Relaxed crystal structures

Cs4IrSi22 (P42/mmc), relaxed in r2SCAN:
{"group": "P4_2/mmc", "cell": {"a": 10.506, "c": 10.461}, "sites": [["Cs", "2c", 0, 0.5, 0], ["Cs", "4j", 0.248, 0, 0], ["Cs", "2f", 0.5, 0.5, 0.25], ["Ir", "2e", 0, 0, 0.25], ["Si", "4k", 0.2473, 0.5, 0.5], ["Si", "16r", 0.1861, 0.3145, 0.1842], ["Si", "8o", 0, 0.1838, 0.1292], ["Si", "8q", 0.3075, 0.3787, 0], ["Si", "8p", 0.5, 0.1224, 0.1969]]}

Cs2La4IrSi11 (P-6m2), relaxed in r2SCAN:
{"group": "P-6m2", "cell": {"a": 8.089, "c": 15.592}, "sites": [["Cs", "1b", 0, 0, 0.5], ["Cs", "3k", 0.4996, 0.5004, 0.5], ["La", "2g", 0, 0, 0.1398], ["La", "6n", 0.5006, 0.4994, 0.141], ["Ir", "1c", "1/3", "2/3", 0], ["Ir", "1e", "2/3", "1/3", 0], ["Si", "3j", 0.1669, 0.8331, 0], ["Si", "3j", 0.8333, 0.1667, 0], ["Si", "2h", "1/3", "2/3", 0.273], ["Si", "6n", 0.833, 0.167, 0.2753], ["Si", "2i", "2/3", "1/3", 0.3198], ["Si", "6n", 0.1667, 0.8333, 0.3188]]}

CsLa2Ir2Si8 (Cmmm), relaxed in r2SCAN:
{"group": "Cmmm", "cell": {"a": 4.237, "b": 30.708, "c": 4.308}, "sites": [["Cs", "2a", 0, 0, 0], ["Si", "4j", 0.5, 0.0726, 0.5], ["Si", "4j", 0, 0.1132, 0.5], ["Si", "4i", 0.5, 0.1127, 0], ["Ir", "4i", 0, 0.1504, 0], ["La", "4j", 0.5, 0.1916, 0.5], ["Si", "4i", 0, 0.2282, 0]]}

CsLaSi4 (P-3m1), relaxed in r2SCAN:
{"group": "P-3m1", "cell": {"a": 3.969, "c": 11.31}, "sites": [["La", "1a", 0, 0, 0], ["Cs", "1b", 0, 0, 0.5], ["Si", "2d", "1/3", "2/3", 0.1836], ["Si", "2d", "2/3", "1/3", 0.2491]]}

CsTh4IrSi11 (P-6m2), relaxed in r2SCAN:
{"group": "P-6m2", "cell": {"a": 7.948, "c": 15.834}, "sites": [["Cs", "1b", 0, 0, 0.5], ["Cs", "1d", "1/3", "2/3", 0.5], ["Th", "2g", 0, 0, 0.1329], ["Th", "6n", 0.4992, 0.5008, 0.1366], ["Ir", "1c", "1/3", "2/3", 0], ["Ir", "1e", "2/3", "1/3", 0], ["Si", "3j", 0.1662, 0.8338, 0], ["Si", "3j", 0.8348, 0.1652, 0], ["Si", "2h", "1/3", "2/3", 0.266], ["Si", "6n", 0.8281, 0.1719, 0.2669], ["Si", "2i", "2/3", "1/3", 0.3298], ["Si", "6n", 0.1662, 0.8338, 0.3043]]}

CsIr2Si2 (I4/mmm), relaxed in r2SCAN:
{"group": "I4/mmm", "cell": {"a": 4.092, "c": 14.506}, "sites": [["Cs", "2a", 0, 0, 0], ["Ir", "4d", 0, 0.5, 0.25], ["Si", "4e", 0, 0, 0.3298]]}

Cs3KIrSi22 (P42/mmc), relaxed in r2SCAN:
{"group": "P4_2/mmc", "cell": {"a": 10.432, "c": 10.426}, "sites": [["K", "2c", 0, 0.5, 0], ["Cs", "4j", 0.2502, 0, 0], ["Cs", "2f", 0.5, 0.5, 0.25], ["Ir", "2e", 0, 0, 0.25], ["Si", "4k", 0.2464, 0.5, 0.5], ["Si", "16r", 0.1843, 0.314, 0.1825], ["Si", "8o", 0, 0.1844, 0.1241], ["Si", "8q", 0.3065, 0.379, 0], ["Si", "8p", 0.5, 0.1207, 0.1991]]}

Rb8IrSi45 (P-4m2), relaxed in r2SCAN:
{"group": "P-4m2", "cell": {"a": 10.387, "c": 10.377}, "sites": [["Rb", "2g", 0, 0.5, 0.7521], ["Rb", "4j", 0.2473, 0, 0.7531], ["Rb", "1b", 0.5, 0.5, 0], ["Rb", "1c", 0.5, 0.5, 0.5], ["Ir", "1a", 0, 0, 0], ["Si", "1d", 0, 0, 0.5], ["Si", "4k", 0.2481, 0.5, 0.2517], ["Si", "8l", 0.185, 0.3143, 0.9335], ["Si", "8l", 0.1849, 0.3143, 0.5655], ["Si", "4j", 0.183, 0, 0.1226], ["Si", "4j", 0.1949, 0, 0.3655], ["Si", "8l", 0.3071, 0.3802, 0.7507], ["Si", "4k", 0.1219, 0.5, 0.0549], ["Si", "4k", 0.1191, 0.5, 0.4449]]}

Ba2IrSi3 (P6/mmm), relaxed in r2SCAN:
{"group": "P6/mmm", "cell": {"a": 8.342, "c": 5.082}, "sites": [["Ba", "1a", 0, 0, 0], ["Ba", "3f", 0.5, 0, 0], ["Ir", "2d", "1/3", "2/3", 0.5], ["Si", "6m", 0.1712, 0.3424, 0.5]]}

CsLaIrSi4 (Cmcm), relaxed in r2SCAN:
{"group": "Cmcm", "cell": {"a": 4.356, "b": 34.831, "c": 4.29}, "sites": [["Si", "4c", 0, 0.0194, 0.25], ["La", "4c", 0.5, 0.051, 0.75], ["Ir", "4c", 0, 0.0879, 0.25], ["Si", "4c", 0.5, 0.1194, 0.25], ["Si", "4c", 0, 0.1198, 0.75], ["Si", "4c", 0.5, 0.1554, 0.75], ["Cs", "4c", 0, 0.2048, 0.25]]}

CsLa2Ir2Si7 (Cmcm), relaxed in r2SCAN:
{"group": "Cmcm", "cell": {"a": 4.319, "b": 54.592, "c": 4.281}, "sites": [["Cs", "4c", 0.5, 0.2216, 0.75], ["La", "4c", 0.5, 0.0314, 0.75], ["La", "4c", 0, 0.1199, 0.25], ["Ir", "4c", 0, 0.0571, 0.25], ["Ir", "4c", 0.5, 0.1466, 0.75], ["Si", "4c", 0, 0.0126, 0.25], ["Si", "4c", 0.5, 0.0765, 0.25], ["Si", "4c", 0, 0.0767, 0.75], ["Si", "4c", 0.5, 0.1036, 0.75], ["Si", "4c", 0.5, 0.1667, 0.25], ["Si", "4c", 0, 0.1665, 0.75], ["Si", "4c", 0, 0.1901, 0.25]]}

CsLa2Ir2Si7 (Cmcm), relaxed in PBEsol:
{"group": "Cmcm", "cell": {"a": 4.28, "b": 53.969, "c": 4.249}, "sites": [["Cs", "4c", 0.5, 0.2217, 0.75], ["La", "4c", 0.5, 0.0316, 0.75], ["La", "4c", 0, 0.1205, 0.25], ["Ir", "4c", 0, 0.0571, 0.25], ["Ir", "4c", 0.5, 0.1472, 0.75], ["Si", "4c", 0, 0.0124, 0.25], ["Si", "4c", 0.5, 0.0768, 0.25], ["Si", "4c", 0, 0.0771, 0.75], ["Si", "4c", 0.5, 0.1039, 0.75], ["Si", "4c", 0.5, 0.1675, 0.25], ["Si", "4c", 0, 0.1673, 0.75], ["Si", "4c", 0, 0.1915, 0.25]]}

CsSr2Ir2Si7 (Cmcm), relaxed in r2SCAN:
{"group": "Cmcm", "cell": {"a": 4.359, "b": 54.895, "c": 4.244}, "sites": [["Cs", "4c", 0.5, 0.2221, 0.75], ["Sr", "4c", 0.5, 0.0319, 0.75], ["Sr", "4c", 0, 0.1212, 0.25], ["Ir", "4c", 0, 0.0572, 0.25], ["Ir", "4c", 0.5, 0.1471, 0.75], ["Si", "4c", 0, 0.0133, 0.25], ["Si", "4c", 0.5, 0.077, 0.25], ["Si", "4c", 0, 0.0771, 0.75], ["Si", "4c", 0.5, 0.1037, 0.75], ["Si", "4c", 0.5, 0.1672, 0.25], ["Si", "4c", 0, 0.1666, 0.75], ["Si", "4c", 0, 0.1906, 0.25]]}

CsBa2Ir2Si7 (Cmcm), relaxed in PBEsol:
{"group": "Cmcm", "cell": {"a": 4.418, "b": 54.186, "c": 4.328}, "sites": [["Cs", "4c", 0.5, 0.2234, 0.75], ["Ba", "4c", 0.5, 0.0328, 0.75], ["Ba", "4c", 0, 0.1239, 0.25], ["Ir", "4c", 0, 0.0589, 0.25], ["Ir", "4c", 0.5, 0.1504, 0.75], ["Si", "4c", 0, 0.0139, 0.25], ["Si", "4c", 0.5, 0.0787, 0.25], ["Si", "4c", 0, 0.0785, 0.75], ["Si", "4c", 0.5, 0.1055, 0.75], ["Si", "4c", 0.5, 0.1703, 0.25], ["Si", "4c", 0, 0.1698, 0.75], ["Si", "4c", 0, 0.1931, 0.25]]}

CsLa3Ir3Si10 (Cmcm), relaxed in r2SCAN:
{"group": "Cmcm", "cell": {"a": 4.308, "b": 74.384, "c": 4.284}, "sites": [["Cs", "4c", 0, 0.229, 0.25], ["La", "4c", 0.5, 0.023, 0.75], ["La", "4c", 0, 0.0876, 0.25], ["La", "4c", 0.5, 0.1545, 0.75], ["Ir", "4c", 0, 0.042, 0.25], ["Ir", "4c", 0.5, 0.1083, 0.75], ["Ir", "4c", 0, 0.1739, 0.25], ["Si", "4c", 0, 0.0092, 0.25], ["Si", "4c", 0.5, 0.0562, 0.25], ["Si", "4c", 0, 0.0563, 0.75], ["Si", "4c", 0.5, 0.0763, 0.75], ["Si", "4c", 0.5, 0.1225, 0.25], ["Si", "4c", 0, 0.1225, 0.75], ["Si", "4c", 0, 0.1423, 0.25], ["Si", "4c", 0.5, 0.1886, 0.25], ["Si", "4c", 0, 0.1887, 0.75], ["Si", "4c", 0.5, 0.2058, 0.75]]}

CsLa3Ir3Si10 (Cmcm), relaxed in r2SCAN:
{"group": "Cmcm", "cell": {"a": 4.319, "b": 80.24, "c": 4.328}, "sites": [["Cs", "4c", 0, 0.2138, 0.25], ["La", "4c", 0.5, 0.0228, 0.75], ["La", "4c", 0, 0.0846, 0.25], ["La", "4c", 0.5, 0.1449, 0.75], ["Ir", "4c", 0.5, 0.0651, 0.75], ["Ir", "4c", 0, 0.1264, 0.25], ["Ir", "4c", 0.5, 0.1857, 0.75], ["Si", "4c", 0, 0.0063, 0.25], ["Si", "4c", 0, 0.0356, 0.25], ["Si", "4c", 0.5, 0.0525, 0.25], ["Si", "4c", 0, 0.0525, 0.75], ["Si", "4c", 0.5, 0.0947, 0.75], ["Si", "4c", 0.5, 0.1133, 0.25], ["Si", "4c", 0, 0.1133, 0.75], ["Si", "4c", 0, 0.1563, 0.25], ["Si", "4c", 0.5, 0.1747, 0.25], ["Si", "4c", 0, 0.1745, 0.75]]}

CsLa3Ir3Si10 (Amm2), relaxed in r2SCAN:
{"group": "Amm2", "cell": {"a": 4.272, "b": 4.312, "c": 74.741}, "sites": [["Cs", "2a", 0, 0, 0.0004], ["Cs", "2b", 0.5, 0, 0.4597], ["La", "2b", 0.5, 0.5, 0.0747], ["La", "2a", 0, 0, 0.1413], ["La", "2b", 0.5, 0.5, 0.2073], ["La", "2a", 0, 0, 0.2733], ["La", "2b", 0.5, 0.5, 0.3395], ["La", "2a", 0, 0, 0.4039], ["Ir", "2a", 0, 0, 0.0554], ["Ir", "2b", 0.5, 0.5, 0.1208], ["Ir", "2a", 0, 0, 0.1867], ["Ir", "2b", 0.5, 0.5, 0.2527], ["Ir", "2a", 0, 0, 0.3187], ["Ir", "2b", 0.5, 0.5, 0.3849], ["Si", "2b", 0.5, 0.5, 0.0237], ["Si", "2b", 0.5, 0, 0.0406], ["Si", "2a", 0, 0.5, 0.0408], ["Si", "2a", 0, 0, 0.0869], ["Si", "2b", 0.5, 0, 0.1066], ["Si", "2a", 0, 0.5, 0.1065], ["Si", "2b", 0.5, 0.5, 0.1526], ["Si", "2b", 0.5, 0, 0.1725], ["Si", "2a", 0, 0.5, 0.1726], ["Si", "2a", 0, 0, 0.2186], ["Si", "2b", 0.5, 0, 0.2386], ["Si", "2a", 0, 0.5, 0.2385], ["Si", "2b", 0.5, 0.5, 0.2847], ["Si", "2b", 0.5, 0, 0.3046], ["Si", "2a", 0, 0.5, 0.3047], ["Si", "2a", 0, 0, 0.3506], ["Si", "2b", 0.5, 0, 0.3706], ["Si", "2a", 0, 0.5, 0.3707], ["Si", "2b", 0.5, 0.5, 0.4175], ["Si", "2a", 0, 0.5, 0.4348]]}

CsLa3Ir3Si10 (Pmmn), relaxed in r2SCAN:
{"group": "Pmmn", "origin": 2, "cell": {"a": 4.267, "b": 4.312, "c": 74.831}, "sites": [["Cs", "2a", 0.25, 0.25, 0.021], ["Cs", "2b", 0.75, 0.25, 0.4799], ["La", "2a", 0.75, 0.75, 0.0952], ["La", "2a", 0.25, 0.25, 0.1617], ["La", "2a", 0.75, 0.75, 0.2277], ["La", "2a", 0.25, 0.25, 0.2937], ["La", "2a", 0.75, 0.75, 0.3599], ["La", "2a", 0.25, 0.25, 0.4243], ["Ir", "2a", 0.25, 0.25, 0.0759], ["Ir", "2a", 0.75, 0.75, 0.1413], ["Ir", "2a", 0.25, 0.25, 0.2072], ["Ir", "2a", 0.75, 0.75, 0.2732], ["Ir", "2a", 0.25, 0.25, 0.3391], ["Ir", "2a", 0.75, 0.75, 0.4052], ["Si", "2a", 0.75, 0.75, 0.044], ["Si", "2b", 0.75, 0.25, 0.0611], ["Si", "2b", 0.25, 0.75, 0.0613], ["Si", "2a", 0.25, 0.25, 0.1074], ["Si", "2b", 0.75, 0.25, 0.1271], ["Si", "2b", 0.25, 0.75, 0.127], ["Si", "2a", 0.75, 0.75, 0.1731], ["Si", "2b", 0.75, 0.25, 0.193], ["Si", "2b", 0.25, 0.75, 0.1931], ["Si", "2a", 0.25, 0.25, 0.2391], ["Si", "2b", 0.75, 0.25, 0.2591], ["Si", "2b", 0.25, 0.75, 0.2589], ["Si", "2a", 0.75, 0.75, 0.305], ["Si", "2b", 0.75, 0.25, 0.3249], ["Si", "2b", 0.25, 0.75, 0.3251], ["Si", "2a", 0.25, 0.25, 0.3709], ["Si", "2b", 0.75, 0.25, 0.391], ["Si", "2b", 0.25, 0.75, 0.391], ["Si", "2a", 0.75, 0.75, 0.4378], ["Si", "2b", 0.25, 0.75, 0.455]]}
